Relaxed structures: P21/m PbTi3O7(001) on F-43m BP(111)B

3 cells of PbTi3O7(001) on 8 of BP(111)B, with [100] along [10-1]; the film is strained by −2.8% and −2.9% in the plane and +2.8% along its normal. The learned potential PET-MAD placed the film on the substrate, for up to three pairs of terminations. DFT then relaxed up to 6 Å on each side of the interface, with the rest of the substrate held and the rest of the film rigid, and the same atoms of each slab alone.

The strained slab of P21/m PbTi3O7(001) alone (84 O, 12 Pb and 36 Ti atoms), relaxed in r2SCAN+rVV10:
132
Lattice="6.4021 0 0 0 11.0887 0 0 0 34.56" pbc="T T F"
O 0.563 1.232 6.915
O 0.563 4.928 6.915
O 0.563 8.624 6.915
Pb 5.297 3.079 7.143
Pb 5.297 6.776 7.143
Pb 5.297 10.472 7.143
O 3.741 1.232 8.01
O 3.741 4.928 8.01
O 3.741 8.625 8.01
Ti 1.871 1.232 8.117
Ti 1.871 4.929 8.117
Ti 1.871 8.625 8.117
O 1.801 3.081 8.523
O 1.801 6.777 8.523
O 1.801 10.473 8.523
O 5.612 3.078 9.444
O 5.612 6.774 9.444
O 5.612 10.47 9.444
O 1.105 1.232 9.971
O 1.105 4.928 9.971
O 1.105 8.625 9.971
Ti 0.911 3.082 10.293
Ti 0.911 6.778 10.293
Ti 0.911 10.474 10.293
Pb 4.372 1.232 10.368
Pb 4.372 4.928 10.368
Pb 4.372 8.624 10.368
O 2.751 3.075 11.037
O 2.751 6.771 11.037
O 2.751 10.467 11.037
O 0.499 3.089 12.193
O 0.499 6.785 12.193
O 0.499 10.482 12.193
Ti 2.453 3.067 12.833
Ti 2.453 6.763 12.833
Ti 2.453 10.46 12.833
O 4.337 3.053 13.148
O 4.337 6.749 13.148
O 4.337 10.445 13.148
O 2.397 1.226 13.296
O 2.397 4.922 13.296
O 2.397 8.618 13.296
Ti 5.927 3.116 13.854
Ti 5.927 6.812 13.854
Ti 5.927 10.508 13.854
O 6.184 1.256 14.367
O 6.184 4.952 14.367
O 6.184 8.648 14.367
O 1.564 3.077 14.762
O 1.564 6.773 14.762
O 1.564 10.469 14.762
Ti 1.818 1.216 15.272
Ti 1.818 4.913 15.272
Ti 1.818 8.609 15.272
O 5.351 3.107 15.831
O 5.351 6.803 15.831
O 5.351 10.499 15.831
O 3.411 1.273 15.977
O 3.411 4.969 15.977
O 3.411 8.665 15.977
Ti 5.29 1.268 16.293
Ti 5.29 4.964 16.293
Ti 5.29 8.66 16.293
O 0.829 1.241 16.926
O 0.829 4.937 16.926
O 0.829 8.633 16.926
O 4.982 1.239 18.098
O 4.982 4.935 18.098
O 4.982 8.631 18.098
Pb 3.302 3.088 18.375
Pb 3.302 6.784 18.375
Pb 3.302 10.48 18.375
Ti 0.421 1.228 18.894
Ti 0.421 4.924 18.894
Ti 0.421 8.62 18.894
O 0.185 3.091 19.226
O 0.185 6.787 19.226
O 0.185 10.483 19.226
O 2.169 1.258 19.458
O 2.169 4.954 19.458
O 2.169 8.651 19.458
O 4.097 3.068 20.582
O 4.097 6.764 20.582
O 4.097 10.46 20.582
O 6.079 1.242 20.812
O 6.079 4.938 20.812
O 6.079 8.635 20.812
Ti 5.847 3.107 21.143
Ti 5.847 6.803 21.143
Ti 5.847 10.499 21.143
Pb 2.964 1.25 21.666
Pb 2.964 4.946 21.666
Pb 2.964 8.642 21.666
O 1.283 3.088 21.943
O 1.283 6.784 21.943
O 1.283 10.481 21.943
O 5.487 3.099 23.093
O 5.487 6.795 23.093
O 5.487 10.492 23.093
Ti 0.995 3.092 23.779
Ti 0.995 6.788 23.779
Ti 0.995 10.484 23.779
O 2.888 3.093 23.87
O 2.888 6.79 23.87
O 2.888 10.486 23.87
O 0.977 1.246 24.339
O 0.977 4.942 24.339
O 0.977 8.638 24.339
Ti 4.439 3.095 24.654
Ti 4.439 6.791 24.654
Ti 4.439 10.487 24.654
O 4.59 1.246 25.141
O 4.59 4.943 25.141
O 4.59 8.639 25.141
O 0.029 3.093 25.726
O 0.029 6.79 25.726
O 0.029 10.486 25.726
Ti 0.286 1.246 26.368
Ti 0.286 4.942 26.368
Ti 0.286 8.638 26.368
O 3.587 3.093 26.48
O 3.587 6.789 26.48
O 3.587 10.485 26.48
Ti 3.688 1.247 26.878
Ti 3.688 4.943 26.878
Ti 3.688 8.639 26.878
O 1.804 1.243 27.267
O 1.804 4.939 27.267
O 1.804 8.635 27.267
O 5.307 1.244 27.663
O 5.307 4.94 27.663
O 5.307 8.637 27.663

The interface (72 B, 84 O, 72 P, 12 Pb and 36 Ti atoms), relaxed in r2SCAN+rVV10:
276
Lattice="6.4021 0 0 0 11.0887 0 0 0 57.6" pbc="T T F"
B 0.001 0.061 6.591
B 1.553 2.755 6.59
B 4.847 2.751 6.59
B 3.202 5.605 6.591
B 1.646 8.295 6.59
B 4.754 8.299 6.59
P 1.666 0.895 6.769
P 4.736 0.891 6.77
P 3.201 3.703 6.821
P 6.401 3.779 6.766
P 1.534 6.435 6.77
P 4.867 6.44 6.769
P 0 9.247 6.821
P 3.2 9.323 6.766
B 1.612 0.921 8.809
B 4.798 0.921 8.81
B 0.004 3.706 8.808
B 1.597 6.466 8.81
B 4.813 6.466 8.809
B 3.205 9.25 8.808
B 3.204 3.699 8.862
B 0.003 9.243 8.862
P 0.004 1.849 9.454
P 3.204 1.844 9.47
P 1.598 4.625 9.47
P 4.81 4.624 9.469
P 0.003 7.388 9.47
P 3.205 7.394 9.454
P 1.609 10.169 9.469
P 4.799 10.17 9.47
B 0 1.848 11.427
B 3.201 1.848 11.427
B 1.601 4.62 11.427
B 4.802 4.62 11.427
B 0 7.393 11.427
B 3.201 7.393 11.427
B 1.601 10.165 11.427
B 4.802 10.165 11.427
P 0 0 12.08
P 3.201 0 12.08
P 1.601 2.772 12.08
P 4.802 2.772 12.08
P 0 5.544 12.08
P 3.201 5.544 12.08
P 1.601 8.316 12.08
P 4.802 8.316 12.08
B 0 0 14.04
B 3.201 0 14.04
B 1.601 2.772 14.04
B 4.802 2.772 14.04
B 0 5.544 14.04
B 3.201 5.544 14.04
B 1.601 8.316 14.04
B 4.802 8.316 14.04
P 1.601 0.924 14.694
P 4.802 0.924 14.694
P 0 3.696 14.694
P 3.201 3.696 14.694
P 1.601 6.468 14.694
P 4.802 6.468 14.694
P 0 9.241 14.694
P 3.201 9.241 14.694
B 1.601 0.924 16.654
B 4.802 0.924 16.654
B 0 3.696 16.654
B 3.201 3.696 16.654
B 1.601 6.468 16.654
B 4.802 6.468 16.654
B 0 9.241 16.654
B 3.201 9.241 16.654
P 0 1.848 17.308
P 3.201 1.848 17.308
P 1.601 4.62 17.308
P 4.802 4.62 17.308
P 0 7.393 17.308
P 3.201 7.393 17.308
P 1.601 10.165 17.308
P 4.802 10.165 17.308
B 0 1.848 19.268
B 3.201 1.848 19.268
B 1.601 4.62 19.268
B 4.802 4.62 19.268
B 0 7.393 19.268
B 3.201 7.393 19.268
B 1.601 10.165 19.268
B 4.802 10.165 19.268
P 0 0 19.921
P 3.201 0 19.921
P 1.601 2.772 19.921
P 4.802 2.772 19.921
P 0 5.544 19.921
P 3.201 5.544 19.921
P 1.601 8.316 19.921
P 4.802 8.316 19.921
B 0 0 21.882
B 3.201 0 21.882
B 1.601 2.772 21.882
B 4.802 2.772 21.882
B 0 5.544 21.882
B 3.201 5.544 21.882
B 1.601 8.316 21.882
B 4.802 8.316 21.882
P 1.601 0.924 22.535
P 4.802 0.924 22.535
P 0 3.696 22.535
P 3.201 3.696 22.535
P 1.601 6.468 22.535
P 4.802 6.468 22.535
P 0 9.241 22.535
P 3.201 9.241 22.535
B 1.618 0.924 24.524
B 4.795 0.927 24.521
B 3.201 3.683 24.46
B 6.396 3.698 24.467
B 1.617 6.478 24.476
B 4.813 6.475 24.491
B 3.197 9.234 24.515
B 6.398 9.248 24.536
P 0.009 1.849 25.119
P 1.614 4.623 25.05
P 4.776 4.621 25.082
P 3.212 1.872 25.233
P 0.028 7.383 25.171
P 3.216 7.38 25.168
P 1.606 10.164 25.191
P 4.777 10.175 25.201
B 1.612 4.633 26.933
B 4.746 4.618 26.987
B 0.011 1.846 27.056
B 3.222 7.34 27.154
B 0.069 7.387 27.164
B 1.605 10.176 27.189
B 4.745 10.201 27.226
B 3.217 1.895 27.303
P 6.385 5.451 27.611
P 6.384 0.022 27.662
P 1.53 2.876 27.745
P 4.838 8.29 27.741
P 4.933 2.867 27.812
P 3.151 5.459 27.826
P 1.683 8.305 27.858
P 3.127 0.05 27.983
B 0.009 3.95 28.974
B 5.12 8.108 29.63
O 0.463 0.594 30.144
O 6.396 8.04 30.141
O 0.273 4.184 30.261
Ti 2.038 8.025 30.447
Ti 2.331 0.584 30.577
Ti 2.332 4.319 30.598
O 4.147 8 30.586
O 4.157 0.576 30.938
O 4.097 4.359 31.022
O 2.067 6.223 31.037
O 2.232 2.46 31.074
O 2.157 9.765 31.079
Ti 5.794 0.618 31.599
Ti 5.645 4.272 31.861
Ti 5.686 8.008 31.991
O 5.983 2.437 32.272
O 5.905 6.144 32.271
O 5.928 9.857 32.253
O 1.434 0.59 32.601
O 1.396 4.317 32.551
O 1.207 7.998 32.57
Ti 1.642 2.449 33.075
Ti 1.596 6.144 33.074
Ti 1.601 9.855 33.1
O 5.12 0.603 33.728
O 3.201 6.173 33.741
O 3.223 2.472 33.793
O 5.128 4.287 33.759
O 5.053 8.001 33.756
O 3.196 9.794 33.782
Ti 5.106 2.405 34.185
Ti 5.07 6.114 34.201
Ti 5.072 9.917 34.187
O 0.627 2.456 34.789
O 0.605 6.164 34.775
O 0.603 9.831 34.782
O 4.734 2.451 35.967
O 4.734 6.148 35.967
O 4.734 9.844 35.967
Pb 3.054 0.603 36.245
Pb 3.054 4.299 36.245
Pb 3.054 7.995 36.245
Ti 0.173 2.463 36.763
Ti 0.173 6.159 36.763
Ti 0.173 9.855 36.763
O 6.339 0.6 37.096
O 6.339 4.296 37.096
O 6.339 7.992 37.096
O 1.921 2.432 37.328
O 1.921 6.129 37.328
O 1.921 9.825 37.328
O 3.849 0.623 38.452
O 3.849 4.319 38.452
O 3.849 8.015 38.452
O 5.831 2.448 38.681
O 5.831 6.145 38.681
O 5.831 9.841 38.681
Ti 5.599 0.584 39.013
Ti 5.599 4.28 39.013
Ti 5.599 7.976 39.013
Pb 2.716 2.441 39.536
Pb 2.716 6.137 39.536
Pb 2.716 9.833 39.536
O 1.036 0.602 39.813
O 1.036 4.299 39.813
O 1.036 7.995 39.813
O 5.19 0.597 40.986
O 5.19 4.293 40.986
O 5.19 7.989 40.986
Ti 0.722 0.623 41.617
Ti 0.722 4.319 41.617
Ti 0.722 8.016 41.617
O 2.606 0.638 41.931
O 2.606 4.334 41.931
O 2.606 8.03 41.931
O 0.666 2.465 42.079
O 0.666 6.161 42.079
O 0.666 9.857 42.079
Ti 4.196 0.575 42.637
Ti 4.196 4.271 42.637
Ti 4.196 7.967 42.637
O 4.454 2.435 43.15
O 4.454 6.131 43.15
O 4.454 9.827 43.15
O 6.235 0.614 43.545
O 6.235 4.31 43.545
O 6.235 8.006 43.545
Ti 0.087 2.474 44.056
Ti 0.087 6.17 44.056
Ti 0.087 9.866 44.056
O 3.621 0.584 44.614
O 3.621 4.28 44.614
O 3.621 7.976 44.614
O 1.68 2.418 44.76
O 1.68 6.114 44.76
O 1.68 9.81 44.76
Ti 3.56 2.423 45.076
Ti 3.56 6.119 45.076
Ti 3.56 9.815 45.076
O 5.524 2.447 45.713
O 5.524 6.143 45.713
O 5.524 9.84 45.713
O 3.265 2.432 46.866
O 3.265 6.129 46.866
O 3.265 9.825 46.866
Pb 1.648 0.585 47.541
Pb 1.648 4.281 47.541
Pb 1.648 7.977 47.541
Ti 5.118 2.44 47.613
Ti 5.118 6.136 47.613
Ti 5.118 9.832 47.613
O 4.901 0.589 47.926
O 4.901 4.285 47.926
O 4.901 7.982 47.926
O 0.413 2.435 48.451
O 0.413 6.132 48.451
O 0.413 9.828 48.451
O 4.245 2.439 49.391
O 4.245 6.135 49.391
O 4.245 9.831 49.391
Ti 4.141 0.591 49.795
Ti 4.141 4.287 49.795
Ti 4.141 7.984 49.795
O 2.29 0.591 49.9
O 2.29 4.287 49.9
O 2.29 7.984 49.9
Pb 0.674 2.424 50.764
Pb 0.674 6.121 50.764
Pb 0.674 9.817 50.764
O 5.435 0.593 51.016
O 5.435 4.29 51.016
O 5.435 7.986 51.016

The strained slab of P21/m PbTi3O7(001) alone (84 O, 12 Pb and 36 Ti atoms), relaxed in r2SCAN+rVV10:
132
Lattice="6.4021 0 0 0 11.0887 0 0 0 34.56" pbc="T T F"
O 0.72 0.604 6.884
O 0.719 4.3 6.884
O 0.719 7.996 6.884
O 4.247 0.604 7.315
O 4.247 4.301 7.314
O 4.247 7.996 7.314
Ti 2.343 0.604 7.653
Ti 2.343 4.3 7.653
Ti 2.343 7.996 7.653
O 2.435 2.452 8.05
O 2.435 6.148 8.05
O 2.435 9.845 8.05
Ti 5.765 0.604 8.198
Ti 5.765 4.3 8.198
Ti 5.765 7.996 8.198
O 6.037 2.452 8.839
O 6.037 6.148 8.839
O 6.037 9.844 8.839
O 1.471 0.604 9.402
O 1.472 4.3 9.402
O 1.472 7.996 9.402
Ti 1.623 2.452 9.898
Ti 1.623 6.148 9.898
Ti 1.623 9.845 9.898
O 5.098 0.604 10.221
O 5.098 4.3 10.221
O 5.098 7.997 10.221
O 3.184 2.45 10.664
O 3.184 6.147 10.664
O 3.184 9.844 10.664
Ti 5.076 2.452 10.78
Ti 5.076 6.149 10.78
Ti 5.076 9.845 10.78
O 0.58 2.455 11.461
O 0.58 6.151 11.461
O 0.58 9.847 11.461
O 4.769 2.454 12.618
O 4.769 6.151 12.618
O 4.769 9.847 12.618
Pb 3.089 0.606 12.895
Pb 3.089 4.302 12.895
Pb 3.089 7.998 12.895
Ti 0.209 2.466 13.414
Ti 0.209 6.162 13.414
Ti 0.209 9.858 13.414
O 6.375 0.603 13.746
O 6.375 4.299 13.746
O 6.375 7.995 13.746
O 1.957 2.435 13.979
O 1.957 6.131 13.979
O 1.957 9.828 13.979
O 3.885 0.626 15.102
O 3.885 4.322 15.102
O 3.885 8.018 15.102
O 5.867 2.451 15.332
O 5.867 6.147 15.332
O 5.867 9.844 15.332
Ti 5.634 0.586 15.664
Ti 5.634 4.283 15.664
Ti 5.634 7.979 15.664
Pb 2.751 2.444 16.186
Pb 2.751 6.14 16.186
Pb 2.751 9.836 16.186
O 1.071 0.605 16.463
O 1.071 4.301 16.463
O 1.071 7.998 16.463
O 5.226 0.599 17.636
O 5.226 4.296 17.636
O 5.226 7.992 17.636
Ti 0.758 0.626 18.267
Ti 0.758 4.322 18.267
Ti 0.758 8.019 18.267
O 2.642 0.64 18.582
O 2.642 4.337 18.582
O 2.642 8.033 18.582
O 0.702 2.467 18.73
O 0.702 6.164 18.73
O 0.702 9.86 18.73
Ti 4.232 0.578 19.288
Ti 4.232 4.274 19.288
Ti 4.232 7.97 19.288
O 4.489 2.438 19.8
O 4.489 6.134 19.8
O 4.489 9.83 19.8
O 6.271 0.617 20.196
O 6.271 4.313 20.196
O 6.271 8.009 20.196
Ti 0.123 2.477 20.706
Ti 0.123 6.173 20.706
Ti 0.123 9.869 20.706
O 3.656 0.587 21.264
O 3.656 4.283 21.264
O 3.656 7.979 21.264
O 1.716 2.421 21.41
O 1.716 6.117 21.41
O 1.716 9.813 21.41
Ti 3.595 2.426 21.727
Ti 3.595 6.122 21.727
Ti 3.595 9.818 21.727
O 5.559 2.45 22.364
O 5.559 6.146 22.364
O 5.559 9.843 22.364
O 3.3 2.435 23.516
O 3.3 6.131 23.516
O 3.3 9.828 23.516
Pb 1.684 0.588 24.192
Pb 1.684 4.284 24.192
Pb 1.684 7.98 24.192
Ti 5.154 2.443 24.264
Ti 5.154 6.139 24.264
Ti 5.154 9.835 24.264
O 4.937 0.592 24.577
O 4.937 4.288 24.577
O 4.937 7.985 24.577
O 0.449 2.438 25.101
O 0.449 6.135 25.101
O 0.449 9.831 25.101
O 4.281 2.442 26.042
O 4.281 6.138 26.042
O 4.281 9.834 26.042
Ti 4.177 0.594 26.446
Ti 4.177 4.29 26.446
Ti 4.177 7.987 26.446
O 2.325 0.594 26.55
O 2.325 4.29 26.55
O 2.325 7.987 26.55
Pb 0.709 2.427 27.414
Pb 0.709 6.124 27.414
Pb 0.709 9.82 27.414
O 5.471 0.596 27.666
O 5.471 4.293 27.666
O 5.471 7.989 27.666

The interface (72 B, 84 O, 72 P, 12 Pb and 36 Ti atoms), relaxed in r2SCAN+rVV10:
276
Lattice="6.4021 0 0 0 11.0887 0 0 0 60.48" pbc="T T F"
P 1.612 4.647 7.195
P 4.813 10.192 7.195
B 4.804 0.757 8.592
B 0.177 3.83 8.589
B 3.058 3.818 8.581
B 1.603 6.301 8.592
B 3.378 9.374 8.589
B 6.26 9.362 8.581
B 1.6 0.954 8.882
B 4.801 6.498 8.882
P 3.226 1.886 9.076
P 6.389 1.893 9.073
P 4.816 4.637 9.057
P 0.025 7.43 9.076
P 3.188 7.437 9.073
P 1.615 10.182 9.057
P 1.617 4.649 9.578
P 4.818 10.193 9.578
B 4.786 4.62 11.146
B 1.585 10.164 11.146
B 3.204 1.881 11.177
B 6.387 1.879 11.177
B 0.003 7.425 11.177
B 3.186 7.423 11.177
B 1.603 4.63 11.434
B 4.804 10.174 11.434
P 4.793 2.798 11.839
P 1.592 8.342 11.839
P 0.017 0.033 11.881
P 3.171 0.026 11.864
P 1.598 2.768 11.888
P 3.218 5.577 11.881
P 6.372 5.57 11.864
P 4.799 8.313 11.888
B 0 0 13.837
B 3.201 0 13.837
B 1.601 2.772 13.837
B 4.802 2.772 13.837
B 0 5.544 13.837
B 3.201 5.544 13.837
B 1.601 8.316 13.837
B 4.802 8.316 13.837
P 1.601 0.924 14.491
P 4.802 0.924 14.491
P 0 3.696 14.491
P 3.201 3.696 14.491
P 1.601 6.468 14.491
P 4.802 6.468 14.491
P 0 9.241 14.491
P 3.201 9.241 14.491
B 1.601 0.924 16.451
B 4.802 0.924 16.451
B 0 3.696 16.451
B 3.201 3.696 16.451
B 1.601 6.468 16.451
B 4.802 6.468 16.451
B 0 9.241 16.451
B 3.201 9.241 16.451
P 0 1.848 17.104
P 3.201 1.848 17.104
P 1.601 4.62 17.104
P 4.802 4.62 17.104
P 0 7.393 17.104
P 3.201 7.393 17.104
P 1.601 10.165 17.104
P 4.802 10.165 17.104
B 0 1.848 19.065
B 3.201 1.848 19.065
B 1.601 4.62 19.065
B 4.802 4.62 19.065
B 0 7.393 19.065
B 3.201 7.393 19.065
B 1.601 10.165 19.065
B 4.802 10.165 19.065
P 0 0 19.718
P 3.201 0 19.718
P 1.601 2.772 19.718
P 4.802 2.772 19.718
P 0 5.544 19.718
P 3.201 5.544 19.718
P 1.601 8.316 19.718
P 4.802 8.316 19.718
B 0 0 21.678
B 3.201 0 21.678
B 1.601 2.772 21.678
B 4.802 2.772 21.678
B 0 5.544 21.678
B 3.201 5.544 21.678
B 1.601 8.316 21.678
B 4.802 8.316 21.678
P 1.601 0.924 22.332
P 4.802 0.924 22.332
P 0 3.696 22.332
P 3.201 3.696 22.332
P 1.601 6.468 22.332
P 4.802 6.468 22.332
P 0 9.241 22.332
P 3.201 9.241 22.332
B 1.601 0.924 24.292
B 4.802 0.924 24.292
B 0 3.696 24.292
B 3.201 3.696 24.292
B 1.601 6.468 24.292
B 4.802 6.468 24.292
B 0 9.241 24.292
B 3.201 9.241 24.292
P 0 1.848 24.945
P 3.201 1.848 24.945
P 1.601 4.62 24.945
P 4.802 4.62 24.945
P 0 7.393 24.945
P 3.201 7.393 24.945
P 1.601 10.165 24.945
P 4.802 10.165 24.945
B 3.201 1.849 26.816
B 6.401 7.382 26.808
B 6.399 1.846 26.945
B 1.604 10.172 26.927
B 1.604 4.614 26.97
B 4.804 4.618 26.969
B 3.208 7.389 26.953
B 4.81 10.166 26.955
P 1.564 8.302 27.522
P 0.016 0.003 27.591
P 3.199 0.044 27.563
P 1.633 2.735 27.575
P 4.761 2.748 27.583
P 3.204 5.544 27.628
P 0.007 5.586 27.593
P 4.847 8.29 27.573
B 1.01 8.003 29.344
B 3.166 0.692 29.408
B 2.177 2.374 29.427
B 4.206 2.398 29.442
B 5.45 7.972 29.406
B 0.055 0.006 29.533
B 6.392 6.262 29.453
B 3.239 5.563 29.62
P 4.85 0.804 30.31
P 3.141 3.734 30.307
P 1.702 6.542 30.28
P 0.068 9.319 30.343
P 1.575 0.853 30.484
P 4.773 6.484 30.47
O 1.791 6.859 31.839
O 3.001 3.717 31.91
Pb 5.39 1.679 32.834
Pb 5.078 9.191 32.772
Pb 5.34 5.168 33.121
O 0.158 10.877 33.068
Ti 1.895 10.919 33.544
O 3.827 0.049 33.574
Ti 2.242 7.116 33.641
Ti 2.348 3.52 33.72
O 2.006 9.003 33.812
O 1.732 1.762 33.888
O 1.606 5.263 33.889
O 3.946 6.856 34.01
O 3.942 3.591 34.395
O 5.853 9.036 35.231
O 5.809 1.604 35.44
O 1.393 7.182 35.415
O 5.79 5.351 35.452
O 1.586 10.882 35.469
O 1.382 3.5 35.582
Ti 1.148 9.029 35.842
Ti 1.146 1.659 35.87
Ti 1.153 5.326 35.886
Pb 4.407 10.902 35.93
Pb 4.695 7.201 36.404
Pb 4.755 3.464 36.569
O 2.999 1.724 36.666
O 2.997 5.382 36.664
O 2.968 8.918 36.662
O 0.76 1.625 37.848
O 0.749 5.34 37.849
O 0.732 9.034 37.797
Ti 2.676 1.655 38.459
Ti 2.676 5.351 38.459
Ti 2.676 9.048 38.459
O 4.56 1.67 38.774
O 4.56 5.366 38.774
O 4.56 9.062 38.774
O 2.62 3.497 38.922
O 2.62 7.193 38.922
O 2.62 10.889 38.922
Ti 6.15 1.607 39.479
Ti 6.15 5.303 39.479
Ti 6.15 8.999 39.479
O 0.006 3.467 39.992
O 0.006 7.163 39.992
O 0.006 10.859 39.992
O 1.787 1.646 40.388
O 1.787 5.342 40.388
O 1.787 9.038 40.388
Ti 2.041 3.506 40.898
Ti 2.041 7.202 40.898
Ti 2.041 10.898 40.898
O 5.575 1.616 41.456
O 5.575 5.312 41.456
O 5.575 9.008 41.456
O 3.634 3.45 41.602
O 3.634 7.146 41.602
O 3.634 10.842 41.602
Ti 5.514 3.455 41.919
Ti 5.514 7.151 41.919
Ti 5.514 10.847 41.919
O 1.053 3.482 42.551
O 1.053 7.178 42.551
O 1.053 10.874 42.551
O 5.205 3.483 43.723
O 5.205 7.18 43.723
O 5.205 10.876 43.723
Pb 3.525 1.635 44
Pb 3.525 5.331 44
Pb 3.525 9.027 44
Ti 0.645 3.495 44.519
Ti 0.645 7.191 44.519
Ti 0.645 10.887 44.519
O 0.409 1.632 44.852
O 0.409 5.328 44.852
O 0.409 9.024 44.852
O 2.393 3.464 45.084
O 2.393 7.161 45.084
O 2.393 10.857 45.084
O 4.321 1.655 46.208
O 4.321 5.351 46.208
O 4.321 9.047 46.208
O 6.302 3.48 46.437
O 6.302 7.177 46.437
O 6.302 10.873 46.437
Ti 6.07 1.615 46.769
Ti 6.07 5.312 46.769
Ti 6.07 9.008 46.769
Pb 3.187 3.473 47.291
Pb 3.187 7.169 47.291
Pb 3.187 10.865 47.291
O 1.507 1.634 47.568
O 1.507 5.331 47.568
O 1.507 9.027 47.568
O 5.711 1.623 48.719
O 5.711 5.32 48.719
O 5.711 9.016 48.719
Ti 1.219 1.631 49.405
Ti 1.219 5.327 49.405
Ti 1.219 9.023 49.405
O 3.111 1.629 49.495
O 3.111 5.325 49.495
O 3.111 9.022 49.495
O 1.2 3.477 49.965
O 1.2 7.173 49.965
O 1.2 10.869 49.965
Ti 4.663 1.628 50.279
Ti 4.663 5.324 50.279
Ti 4.663 9.02 50.279
O 4.814 3.476 50.767
O 4.814 7.172 50.767
O 4.814 10.868 50.767
O 0.253 1.629 51.351
O 0.253 5.325 51.351
O 0.253 9.021 51.351
Ti 0.509 3.477 51.994
Ti 0.509 7.173 51.994
Ti 0.509 10.869 51.994
O 3.81 1.63 52.105
O 3.81 5.326 52.105
O 3.81 9.022 52.105
Ti 3.912 3.476 52.504
Ti 3.912 7.172 52.504
Ti 3.912 10.868 52.504
O 2.027 3.48 52.892
O 2.027 7.176 52.892
O 2.027 10.872 52.892
O 5.53 3.478 53.289
O 5.53 7.174 53.289
O 5.53 10.871 53.289
